Relaxed structures from a DFT study of the aqueous equilibrium [Cu(NO3)(H2O)5]⁺ + NO3⁻ ⇌ [Cu(NO3)2(H2O)4] + H2O; ligand, in any protonation state: nitrate

They can include metastable forms and fragments. Learned potentials proposed many of the starting structures.

A dissolved species (1 Cu, 8 H, 2 N and 10 O atoms, doublet), relaxed in B3LYP-D4 in a continuum of water:
21
pbc="F F F"
Cu -0.001 0 0
O -1.016 -1.745 0.379
N -1.702 -2.035 1.42
O -1.621 -1.321 2.436
O -2.425 -3.029 1.382
O 1.012 1.747 -0.38
N 1.703 2.033 -1.418
O 2.425 3.028 -1.381
O 1.628 1.314 -2.432
O 1.953 -1.217 -0.349
O -1.954 1.22 0.348
O -0.512 -0.242 -1.92
O 0.511 0.242 1.919
H 1.788 -2.172 -0.373
H 2.327 -1.011 -1.221
H -1.786 2.175 0.369
H -2.329 1.018 1.22
H -0.507 -1.174 -2.197
H 0.222 0.201 -2.408
H -0.22 -0.205 2.408
H 0.503 1.173 2.197

A dissolved species (1 Cu, 6 H, 2 N and 9 O atoms, doublet), relaxed in B3LYP-D4 in a continuum of water:
18
pbc="F F F"
Cu -0.072 -0.15 -0.247
O 1.411 -2.605 2.618
N 0.786 -1.672 2.121
O 0.615 -1.679 0.844
O 0.321 -0.745 2.8
O -0.815 1.182 -1.522
N -1.801 0.715 -2.218
O -2.143 -0.459 -2.037
O -2.345 1.463 -3.025
O 1.049 -0.942 -1.731
O -1.524 0.28 1.073
O 1.478 1.3 0.505
H 1.217 -0.32 -2.46
H 1.923 -1.247 -1.435
H -1.113 0.12 1.951
H -1.788 1.216 1.054
H 1.303 2.215 0.234
H 1.499 1.328 1.476

A dissolved species (1 Cu, 4 H, 2 N and 8 O atoms, doublet), relaxed in B3LYP-D4 in a continuum of water:
15
pbc="F F F"
Cu 0.036 0.068 0.432
O 0.241 -3.781 -0.155
N 0.148 -2.564 -0.249
O 0.004 -1.963 -1.32
O 0.204 -1.858 0.838
O -0.36 3.562 -1.251
N -0.256 2.372 -0.986
O -0.282 1.471 -1.832
O -0.11 2.03 0.257
O 2.012 0.202 0.234
O -1.938 -0.062 0.641
H 2.518 -0.483 0.705
H 2.39 1.058 0.502
H -2.367 0.743 0.979
H -2.24 -0.795 1.204

A dissolved species (1 Cu, 8 H, 2 N and 10 O atoms, doublet), relaxed in B3LYP-D4 in a continuum of water:
21
pbc="F F F"
Cu 0.197 -0.018 0.157
O 0.337 -0.91 -1.672
N 0.421 -0.334 -2.811
O 0.302 -1.026 -3.821
O 0.623 0.892 -2.877
O -0.889 -1.673 0.616
N -1.919 -1.729 1.376
O -2.214 -0.756 2.093
O -2.586 -2.762 1.372
O 0.076 0.692 2.048
O 2.118 -1.197 0.718
O 1.26 1.617 -0.371
O -1.747 1.053 -0.542
H 0.044 1.662 2.075
H -0.805 0.375 2.352
H 2.645 -0.761 1.406
H 2.726 -1.298 -0.031
H 2.201 1.523 -0.149
H 1.207 1.598 -1.356
H -1.604 1.986 -0.765
H -2.394 1.067 0.181

A dissolved species (1 Cu, 6 H, 2 N and 9 O atoms, doublet), relaxed in B3LYP-D4 in a continuum of water:
18
pbc="F F F"
Cu -0.121 -0.229 -0.294
O 1.677 0.558 0.093
N 2.142 0.736 1.281
O 1.546 0.261 2.254
O 3.184 1.382 1.392
O -1.048 1.198 0.74
N -1.171 2.278 0.04
O -1.711 3.249 0.561
O -0.738 2.277 -1.119
O 0.82 -1.479 -1.561
O -0.354 -1.663 1.408
O -1.878 -0.828 -1.116
H 0.335 -1.695 -2.375
H 1.698 -1.171 -1.845
H 0.32 -1.304 2.015
H -0.058 -2.562 1.195
H -2.643 -0.471 -0.633
H -1.999 -0.537 -2.037

A dissolved species (1 Cu, 8 H, 2 N and 10 O atoms, doublet), relaxed in B3LYP-D4 in a continuum of water:
21
pbc="F F F"
Cu 0.352 0.01 0.108
O -1.969 0.606 0.254
N -2.464 1.719 -0.049
O -3.69 1.84 -0.189
O -1.711 2.718 -0.209
O -0.2 -1.929 0.217
N -0.917 -2.609 -0.601
O -1.26 -3.739 -0.263
O -1.24 -2.124 -1.699
O 2.555 -0.611 -0.115
O 0.133 0.171 -1.885
O 0.824 1.97 0.142
O 0.41 -0.061 2.137
H -0.071 2.401 0.042
H 2.78 -1.408 0.391
H 3.175 0.065 0.201
H 0.986 0.112 -2.347
H -0.371 -0.643 -2.124
H 1.17 2.266 1
H 1.268 0.202 2.511
H 0.24 -0.956 2.48

A dissolved species (1 Cu, 6 H, 2 N and 9 O atoms, doublet), relaxed in B3LYP-D4 in a continuum of water:
18
pbc="F F F"
Cu -0.276 -0.087 -0.03
O -1.42 -0.484 1.55
N -2.341 -1.353 1.285
O -2.407 -1.806 0.137
O -3.102 -1.684 2.19
O 0.608 0.236 -1.797
N 1.874 0.17 -2.021
O 2.288 0.599 -3.094
O 2.627 -0.318 -1.164
O 0.841 -1.712 0.349
O -1.645 1.258 -0.659
O 1.022 1.318 1.157
H 0.951 -1.883 1.3
H -2.137 1.679 0.067
H 1.93 1.327 0.812
H -1.27 1.984 -1.186
H 0.728 2.242 1.106
H 1.729 -1.487 -0.004

A dissolved species (1 Cu, 8 H, 2 N and 10 O atoms, doublet), relaxed in B3LYP-D4 in a continuum of water:
21
pbc="F F F"
Cu 0.238 0.203 -0.128
O -0.785 1.114 -1.64
N -1.752 0.64 -2.332
O -2.385 1.414 -3.049
O -2.026 -0.572 -2.274
O 1.38 -0.434 1.432
N 1.105 -1.436 2.183
O 0.143 -2.171 1.905
O 1.819 -1.635 3.165
O 0.546 2.081 0.567
O -1.77 0.011 1.071
O -0.017 -1.646 -0.835
O 2.166 0.397 -1.421
H -1.867 0.729 1.715
H -0.209 2.676 0.419
H -0.219 -2.206 -0.059
H 2.553 1.285 -1.371
H 2.869 -0.192 -1.105
H -1.668 -0.791 1.611
H 0.719 2.109 1.524
H -0.837 -1.578 -1.378

A dissolved species with 12 outer waters (1 Cu, 32 H, 2 N and 22 O atoms, doublet), relaxed in B3LYP-D4 in a continuum of water:
57
pbc="F F F"
Cu 0.177 -0.223 0.245
O -0.722 -1.712 1.888
N -0.963 -1.51 3.097
O -0.291 -0.668 3.742
O -1.873 -2.15 3.664
O 1.061 1.504 -1.226
N 2.225 1.921 -1.02
O 2.408 3.025 -0.464
O 3.206 1.228 -1.368
O 1.849 -1.323 0.359
O -1.546 0.798 0.152
O -0.362 -1.369 -1.301
O 0.829 0.897 1.793
H 2.222 -1.514 -0.538
H 2.592 -1.002 0.954
H -1.529 1.566 0.78
H -2.36 0.242 0.362
H -0.766 -2.237 -1.023
H -0.95 -0.978 -2.011
H 0.58 0.373 2.594
H 0.277 1.72 1.855
O -1.294 4.548 -2.351
H -1.672 3.636 -2.344
H -0.713 4.574 -3.126
O -0.955 2.908 1.678
H -1.38 3.329 2.44
H -0.61 3.636 1.083
O -3.351 -3.178 1.359
H -2.63 -3.449 0.746
H -2.886 -2.971 2.195
O 0.15 4.636 -0.007
H 0.944 4.089 -0.193
H -0.357 4.632 -0.856
O 3.784 -0.563 1.98
H 4.376 -1.304 2.179
H 4.354 0.11 1.526
O -1.261 -3.739 -0.418
H -1.377 -4.427 -1.091
H -0.419 -3.963 0.059
O -2.391 2.025 -2.168
H -3.347 2.142 -2.057
H -2.078 1.639 -1.314
O -1.775 -0.385 -3.319
H -2.583 -0.891 -3.494
H -2.084 0.505 -3.024
O 1.096 -3.995 0.904
H 1.765 -4.538 0.461
H 1.399 -3.067 0.78
O -3.731 -0.579 0.613
H -3.622 -1.539 0.847
H -4.295 -0.569 -0.175
O 2.222 -1.94 -2.257
H 2.364 -2.888 -2.401
H 1.249 -1.838 -2.182
O 5.219 1.285 0.57
H 4.585 1.385 -0.173
H 5.241 2.155 0.996

A dissolved species with 12 outer waters (1 Cu, 30 H, 2 N and 21 O atoms, doublet), relaxed in B3LYP-D4 in a continuum of water:
54
pbc="F F F"
Cu -1.264 -0.693 0.231
O -0.209 -2.74 3.672
N -0.827 -1.922 2.979
O -0.874 -2.106 1.723
O -1.397 -0.939 3.491
O -2.151 0.001 -1.512
N -3.021 -0.814 -1.989
O -3.269 -1.852 -1.368
O -3.576 -0.518 -3.053
O 0 -1.778 -0.787
O -2.686 0.153 1.286
O 0.149 0.916 0.539
H 0.336 -1.346 -1.62
H 0.809 -1.893 -0.208
H -2.44 0.004 2.223
H -2.716 1.149 1.134
H -0.165 1.756 0.124
H 0.227 1.108 1.513
O 1.091 -0.612 -2.937
H 0.99 -1.097 -3.77
H 0.616 0.245 -3.067
O 0.564 1.265 3.17
H -0.076 0.65 3.568
H 1.413 0.76 3.127
O 3.512 -0.797 -1.423
H 3.409 0.028 -0.897
H 2.739 -0.773 -2.025
O 2.062 4.068 -0.166
H 2.132 4.565 0.663
H 2.452 3.183 0.031
O 1.753 -4.25 2.138
H 1.068 -3.82 2.69
H 2.422 -4.559 2.768
O -0.514 3.252 -0.723
H 0.377 3.642 -0.547
H -0.466 2.839 -1.614
O 2.168 -1.93 0.75
H 2.229 -2.838 1.128
H 2.833 -1.814 0.036
O -0.493 1.648 -2.991
H -1.239 1.12 -2.631
H -0.796 1.983 -3.849
O -2.724 2.755 0.856
H -1.97 3.006 0.272
H -3.522 3.044 0.387
O 2.893 -0.067 2.626
H 2.645 -0.804 2.013
H 3.511 -0.449 3.267
O 2.851 1.424 0.187
H 1.898 1.168 0.203
H 3.16 1.127 1.066
O -5.422 -2.49 -4.057
H -4.794 -1.825 -3.71
H -5.698 -2.136 -4.916
